Relaxed structures from a DFT study of Mo(CO)6 adsorbed on Mo(111)

They can include metastable forms and reference structures, such as a clean host or a free molecule. Learned potentials proposed many of the starting structures, and made any amorphous part.

A slab (C6Mo109O6), relaxed in rev-vdW-DF2 with the first 54 atoms held:
121
Lattice="13.3588 0 0 -6.6794 11.5691 0 0 0 27.5" pbc="T T F"
Mo 0 2.571 6
Mo 4.453 2.571 6
Mo 8.906 2.571 6
Mo -2.226 6.427 6
Mo 2.227 6.427 6
Mo 6.679 6.427 6
Mo -4.453 10.284 6
Mo 0 10.284 6
Mo 4.453 10.284 6
Mo 2.227 1.286 6.909
Mo 6.679 1.286 6.909
Mo 11.132 1.286 6.909
Mo 0 5.142 6.909
Mo 4.453 5.142 6.909
Mo 8.906 5.142 6.909
Mo -2.226 8.998 6.909
Mo 2.226 8.998 6.909
Mo 6.679 8.998 6.909
Mo 0 0 7.818
Mo 4.453 0 7.818
Mo 8.906 0 7.818
Mo -2.227 3.856 7.818
Mo 2.226 3.856 7.818
Mo 6.679 3.856 7.818
Mo -4.453 7.713 7.818
Mo 0 7.713 7.818
Mo 4.453 7.713 7.818
Mo 0 2.571 8.727
Mo 4.453 2.571 8.727
Mo 8.906 2.571 8.727
Mo -2.226 6.427 8.727
Mo 2.227 6.427 8.727
Mo 6.679 6.427 8.727
Mo -4.453 10.284 8.727
Mo 0 10.284 8.727
Mo 4.453 10.284 8.727
Mo 2.227 1.286 9.636
Mo 6.679 1.286 9.636
Mo 11.132 1.286 9.636
Mo 0 5.142 9.636
Mo 4.453 5.142 9.636
Mo 8.906 5.142 9.636
Mo -2.226 8.998 9.636
Mo 2.226 8.998 9.636
Mo 6.679 8.998 9.636
Mo 0 0 10.545
Mo 4.453 0 10.545
Mo 8.906 0 10.545
Mo -2.227 3.856 10.545
Mo 2.226 3.856 10.545
Mo 6.679 3.856 10.545
Mo -4.453 7.713 10.545
Mo 0 7.713 10.545
Mo 4.453 7.713 10.545
Mo -0.006 2.562 11.463
Mo 4.452 2.569 11.465
Mo 8.908 2.573 11.46
Mo -2.23 6.43 11.455
Mo 2.235 6.426 11.46
Mo 6.674 6.435 11.469
Mo -4.463 10.279 11.473
Mo 0.002 10.29 11.465
Mo 4.452 10.284 11.499
Mo 2.234 9.003 12.346
Mo 2.227 1.267 12.396
Mo 6.681 1.283 12.398
Mo 11.119 1.284 12.373
Mo 0.001 5.141 12.369
Mo 4.463 5.14 12.388
Mo 8.903 5.146 12.386
Mo -2.215 8.997 12.398
Mo 6.669 8.985 12.393
Mo 8.913 0.005 13.294
Mo 2.23 3.84 13.29
Mo -2.23 3.876 13.283
Mo 6.683 3.861 13.295
Mo 0.018 7.721 13.251
Mo 4.442 7.726 13.322
Mo 8.898 7.716 13.303
Mo 6.651 11.545 13.324
Mo -2.229 11.561 13.307
Mo 0.029 2.552 14.201
Mo 4.453 2.562 14.247
Mo 2.245 6.4 14.165
Mo -2.202 6.46 14.239
Mo -4.433 10.273 14.238
Mo 0.007 10.276 14.239
Mo 8.888 2.558 14.255
Mo 6.659 6.42 14.263
Mo 4.437 10.282 14.373
Mo 2.199 1.257 15.033
Mo 6.654 1.291 15.021
Mo 11.113 1.432 15.032
Mo 0.008 5.142 14.975
Mo 4.447 5.106 15.024
Mo 8.912 5.15 15.002
Mo -2.184 8.975 15.032
Mo 2.165 9.006 15.022
Mo 6.729 8.928 15.094
Mo 2.227 3.841 15.741
Mo 6.703 3.868 15.749
Mo -2.223 3.962 15.753
Mo -4.379 7.668 15.766
Mo 6.679 11.516 15.818
Mo -2.229 11.56 15.751
Mo 8.839 0.018 15.908
Mo 0.09 7.589 15.857
Mo 4.318 7.62 15.99
C 4.266 11.339 16.404
C 2.349 7.874 16.871
O 11.759 0.728 16.973
C 5.438 8.924 17.034
O 6.55 9.587 17.159
O 1.351 7.223 17.423
Mo 3.366 9.716 17.652
C 1.707 10.778 18.151
O 0.774 11.283 18.655
C 4.584 10.536 19.055
C 2.719 8.715 19.286
O 5.281 10.979 19.856
O 2.316 8.214 20.242

A slab (C6Mo109O6), relaxed in rev-vdW-DF2 with the first 54 atoms held:
121
Lattice="13.3588 0 0 -6.6794 11.5691 0 0 0 27.5" pbc="T T F"
Mo 0 2.571 6
Mo 4.453 2.571 6
Mo 8.906 2.571 6
Mo -2.226 6.427 6
Mo 2.227 6.427 6
Mo 6.679 6.427 6
Mo -4.453 10.284 6
Mo 0 10.284 6
Mo 4.453 10.284 6
Mo 2.227 1.286 6.909
Mo 6.679 1.286 6.909
Mo 11.132 1.286 6.909
Mo 0 5.142 6.909
Mo 4.453 5.142 6.909
Mo 8.906 5.142 6.909
Mo -2.226 8.998 6.909
Mo 2.226 8.998 6.909
Mo 6.679 8.998 6.909
Mo 0 0 7.818
Mo 4.453 0 7.818
Mo 8.906 0 7.818
Mo -2.227 3.856 7.818
Mo 2.226 3.856 7.818
Mo 6.679 3.856 7.818
Mo -4.453 7.713 7.818
Mo 0 7.713 7.818
Mo 4.453 7.713 7.818
Mo 0 2.571 8.727
Mo 4.453 2.571 8.727
Mo 8.906 2.571 8.727
Mo -2.226 6.427 8.727
Mo 2.227 6.427 8.727
Mo 6.679 6.427 8.727
Mo -4.453 10.284 8.727
Mo 0 10.284 8.727
Mo 4.453 10.284 8.727
Mo 2.227 1.286 9.636
Mo 6.679 1.286 9.636
Mo 11.132 1.286 9.636
Mo 0 5.142 9.636
Mo 4.453 5.142 9.636
Mo 8.906 5.142 9.636
Mo -2.226 8.998 9.636
Mo 2.226 8.998 9.636
Mo 6.679 8.998 9.636
Mo 0 0 10.545
Mo 4.453 0 10.545
Mo 8.906 0 10.545
Mo -2.227 3.856 10.545
Mo 2.226 3.856 10.545
Mo 6.679 3.856 10.545
Mo -4.453 7.713 10.545
Mo 0 7.713 10.545
Mo 4.453 7.713 10.545
Mo -0.001 2.582 11.473
Mo 4.449 2.572 11.455
Mo 8.91 2.58 11.463
Mo -2.227 6.428 11.5
Mo 2.217 6.428 11.469
Mo 6.679 6.424 11.46
Mo -4.457 10.278 11.465
Mo 0.005 10.277 11.46
Mo 4.454 10.285 11.465
Mo -2.227 8.99 12.347
Mo 2.233 1.276 12.398
Mo 6.681 1.284 12.369
Mo 11.148 1.294 12.396
Mo 4.447 5.142 12.386
Mo 0.006 5.157 12.393
Mo 8.9 5.155 12.373
Mo 2.233 8.991 12.388
Mo 6.682 8.999 12.398
Mo 0.005 0.006 13.307
Mo 8.922 0.005 13.29
Mo 6.66 3.85 13.283
Mo -2.22 3.893 13.324
Mo 2.22 3.862 13.303
Mo -0.018 7.716 13.322
Mo 4.45 7.707 13.296
Mo 8.905 7.704 13.295
Mo -2.225 11.55 13.251
Mo 4.437 2.534 14.238
Mo 0.019 2.559 14.238
Mo 8.937 2.555 14.2
Mo -4.443 10.282 14.239
Mo 0.033 10.281 14.166
Mo 4.46 10.288 14.247
Mo 2.223 6.449 14.263
Mo 6.681 6.45 14.255
Mo -2.232 6.442 14.372
Mo 2.268 1.26 15.032
Mo 6.684 1.279 14.975
Mo 11.143 1.324 15.033
Mo 4.449 5.132 15.002
Mo 8.77 5.086 15.031
Mo -2.264 9.047 15.023
Mo 2.254 9.021 15.024
Mo 6.662 9.018 15.02
Mo 0.085 5.134 15.094
Mo 8.919 0.007 15.741
Mo 4.454 7.686 15.749
Mo 0.007 0.007 15.751
Mo 2.302 3.814 15.766
Mo 6.59 3.801 15.753
Mo -2.182 3.884 15.817
Mo 8.857 7.763 15.909
Mo -2.074 11.555 15.858
Mo 0.012 7.875 15.991
C -3.236 6.061 16.406
C -1.19 9.455 16.869
O 9.699 4.877 16.973
C -0.557 6.251 17.034
O -0.574 4.955 17.158
O -1.128 10.644 17.424
Mo -2.275 7.649 17.652
C -4.011 8.579 18.148
O -4.906 9.153 18.646
C -2.393 6.184 19.053
C -1.712 8.698 19.287
O -2.438 5.359 19.855
O -1.466 9.289 20.245

A slab (C6Mo109O6), relaxed in rev-vdW-DF2 with the first 54 atoms held:
121
Lattice="13.3588 0 0 -6.6794 11.5691 0 0 0 27.5" pbc="T T F"
Mo 0 2.571 6
Mo 4.453 2.571 6
Mo 8.906 2.571 6
Mo -2.226 6.427 6
Mo 2.227 6.427 6
Mo 6.679 6.427 6
Mo -4.453 10.284 6
Mo 0 10.284 6
Mo 4.453 10.284 6
Mo 2.227 1.286 6.909
Mo 6.679 1.286 6.909
Mo 11.132 1.286 6.909
Mo 0 5.142 6.909
Mo 4.453 5.142 6.909
Mo 8.906 5.142 6.909
Mo -2.226 8.998 6.909
Mo 2.226 8.998 6.909
Mo 6.679 8.998 6.909
Mo 0 0 7.818
Mo 4.453 0 7.818
Mo 8.906 0 7.818
Mo -2.227 3.856 7.818
Mo 2.226 3.856 7.818
Mo 6.679 3.856 7.818
Mo -4.453 7.713 7.818
Mo 0 7.713 7.818
Mo 4.453 7.713 7.818
Mo 0 2.571 8.727
Mo 4.453 2.571 8.727
Mo 8.906 2.571 8.727
Mo -2.226 6.427 8.727
Mo 2.227 6.427 8.727
Mo 6.679 6.427 8.727
Mo -4.453 10.284 8.727
Mo 0 10.284 8.727
Mo 4.453 10.284 8.727
Mo 2.227 1.286 9.636
Mo 6.679 1.286 9.636
Mo 11.132 1.286 9.636
Mo 0 5.142 9.636
Mo 4.453 5.142 9.636
Mo 8.906 5.142 9.636
Mo -2.226 8.998 9.636
Mo 2.226 8.998 9.636
Mo 6.679 8.998 9.636
Mo 0 0 10.545
Mo 4.453 0 10.545
Mo 8.906 0 10.545
Mo -2.227 3.856 10.545
Mo 2.226 3.856 10.545
Mo 6.679 3.856 10.545
Mo -4.453 7.713 10.545
Mo 0 7.713 10.545
Mo 4.453 7.713 10.545
Mo -0.005 2.566 11.464
Mo 4.457 2.571 11.462
Mo 8.904 2.57 11.465
Mo -2.229 6.432 11.464
Mo 2.228 6.431 11.458
Mo 6.675 6.436 11.47
Mo -4.453 10.286 11.495
Mo 0 10.281 11.461
Mo 4.459 10.284 11.47
Mo 2.239 1.286 12.346
Mo 6.674 1.284 12.403
Mo 11.132 1.276 12.396
Mo 0.005 5.139 12.372
Mo 4.446 5.137 12.398
Mo 8.897 5.148 12.399
Mo -2.217 8.998 12.375
Mo 2.233 8.998 12.39
Mo 6.669 9.006 12.382
Mo 0.024 0.002 13.306
Mo 2.226 3.838 13.259
Mo 6.681 3.864 13.311
Mo 11.118 3.852 13.294
Mo -4.462 7.739 13.317
Mo 0.004 7.714 13.289
Mo 4.459 7.723 13.307
Mo -2.226 11.563 13.297
Mo 2.23 11.564 13.302
Mo -0.016 2.567 14.175
Mo 4.459 2.597 14.23
Mo 8.91 2.566 14.246
Mo -2.24 6.406 14.2
Mo 2.244 6.399 14.245
Mo 6.676 6.418 14.224
Mo -4.461 10.292 14.251
Mo -0.013 10.294 14.252
Mo 4.478 10.308 14.268
Mo 2.301 1.307 15.027
Mo 6.691 1.299 15.021
Mo 11.123 1.302 15.036
Mo 0.005 5.139 14.98
Mo 4.424 5.135 15.036
Mo 8.902 5.186 15.038
Mo 2.227 8.994 15.006
Mo -2.161 8.942 15.05
Mo 6.628 8.979 15.085
Mo 11.117 3.862 15.743
Mo 2.228 11.539 15.75
Mo 6.67 3.856 15.756
Mo 0.069 7.659 15.752
Mo 4.382 7.682 15.767
Mo 8.899 7.722 15.827
Mo 2.085 3.849 15.851
Mo -2.198 11.555 15.911
Mo 0.053 0.133 15.973
C 1.144 1.753 16.831
C -3.025 9.956 16.862
C 7.452 10.05 16.973
O -2.924 8.67 17.109
O 7.353 8.744 17.11
O 1.106 2.931 17.402
Mo -4.432 11.487 17.724
C 3.801 1.188 18.143
O 4.572 1.962 18.551
C -4.248 10.073 19.148
C 1.434 0.913 19.283
O -4.177 9.238 19.94
O 1.028 1.47 20.207

A slab (C6Mo109O6), relaxed in rev-vdW-DF2 with the first 54 atoms held:
121
Lattice="13.3588 0 0 -6.6794 11.5691 0 0 0 27.5" pbc="T T F"
Mo 0 2.571 6
Mo 4.453 2.571 6
Mo 8.906 2.571 6
Mo -2.226 6.427 6
Mo 2.227 6.427 6
Mo 6.679 6.427 6
Mo -4.453 10.284 6
Mo 0 10.284 6
Mo 4.453 10.284 6
Mo 2.227 1.286 6.909
Mo 6.679 1.286 6.909
Mo 11.132 1.286 6.909
Mo 0 5.142 6.909
Mo 4.453 5.142 6.909
Mo 8.906 5.142 6.909
Mo -2.226 8.998 6.909
Mo 2.226 8.998 6.909
Mo 6.679 8.998 6.909
Mo 0 0 7.818
Mo 4.453 0 7.818
Mo 8.906 0 7.818
Mo -2.227 3.856 7.818
Mo 2.226 3.856 7.818
Mo 6.679 3.856 7.818
Mo -4.453 7.713 7.818
Mo 0 7.713 7.818
Mo 4.453 7.713 7.818
Mo 0 2.571 8.727
Mo 4.453 2.571 8.727
Mo 8.906 2.571 8.727
Mo -2.226 6.427 8.727
Mo 2.227 6.427 8.727
Mo 6.679 6.427 8.727
Mo -4.453 10.284 8.727
Mo 0 10.284 8.727
Mo 4.453 10.284 8.727
Mo 2.227 1.286 9.636
Mo 6.679 1.286 9.636
Mo 11.132 1.286 9.636
Mo 0 5.142 9.636
Mo 4.453 5.142 9.636
Mo 8.906 5.142 9.636
Mo -2.226 8.998 9.636
Mo 2.226 8.998 9.636
Mo 6.679 8.998 9.636
Mo 0 0 10.545
Mo 4.453 0 10.545
Mo 8.906 0 10.545
Mo -2.227 3.856 10.545
Mo 2.226 3.856 10.545
Mo 6.679 3.856 10.545
Mo -4.453 7.713 10.545
Mo 0 7.713 10.545
Mo 4.453 7.713 10.545
Mo 4.454 2.569 11.446
Mo 2.22 6.427 11.443
Mo 6.68 6.433 11.445
Mo 0.004 2.57 11.475
Mo 8.904 2.575 11.475
Mo -2.223 6.428 11.478
Mo -4.457 10.28 11.477
Mo -0.004 10.289 11.477
Mo 4.448 10.28 11.474
Mo 4.455 5.141 12.298
Mo 2.217 1.26 12.392
Mo 6.693 1.279 12.411
Mo 11.134 1.285 12.404
Mo -0.012 5.133 12.41
Mo 8.931 5.144 12.389
Mo -2.226 8.999 12.432
Mo 2.211 9.018 12.388
Mo 6.678 9.014 12.411
Mo 8.904 0.013 13.314
Mo 2.236 3.846 13.299
Mo -2.213 3.852 13.314
Mo 6.685 3.874 13.298
Mo -4.452 7.716 13.321
Mo -0.004 7.71 13.32
Mo 4.432 7.709 13.3
Mo -2.223 11.567 13.32
Mo 6.669 11.559 13.313
Mo 4.457 2.556 14.1
Mo 2.21 6.43 14.101
Mo 6.688 6.44 14.1
Mo 0.026 2.581 14.291
Mo 8.884 2.585 14.288
Mo -2.191 6.443 14.279
Mo -4.454 10.242 14.279
Mo -0.031 10.305 14.281
Mo 4.451 10.256 14.29
Mo 4.455 5.139 14.932
Mo 2.201 1.24 15.02
Mo 11.134 1.284 15.021
Mo 8.956 5.14 15.02
Mo 2.199 9.043 15.021
Mo 6.722 1.262 15.079
Mo -0.041 5.115 15.083
Mo -2.224 8.996 15.1
Mo 6.681 9.048 15.081
Mo 8.932 0.014 15.789
Mo 13.33 0.019 15.791
Mo 4.416 0.098 15.781
Mo 11.13 3.827 15.788
Mo 8.839 7.623 15.785
Mo 0.105 7.694 15.78
Mo 2.421 3.865 15.905
Mo 6.582 4.027 15.9
Mo 4.347 7.545 15.891
C 4.444 3.167 16.282
C 2.733 6.118 16.277
C 6.173 6.14 16.279
O 5.224 2.082 16.687
O 1.405 5.985 16.699
O 6.763 7.334 16.698
Mo 4.457 5.153 17.608
C 5.791 4.147 18.729
C 2.927 4.507 18.746
C 4.666 6.815 18.723
O 6.554 3.559 19.374
O 2.042 4.143 19.4
O 4.795 7.773 19.364
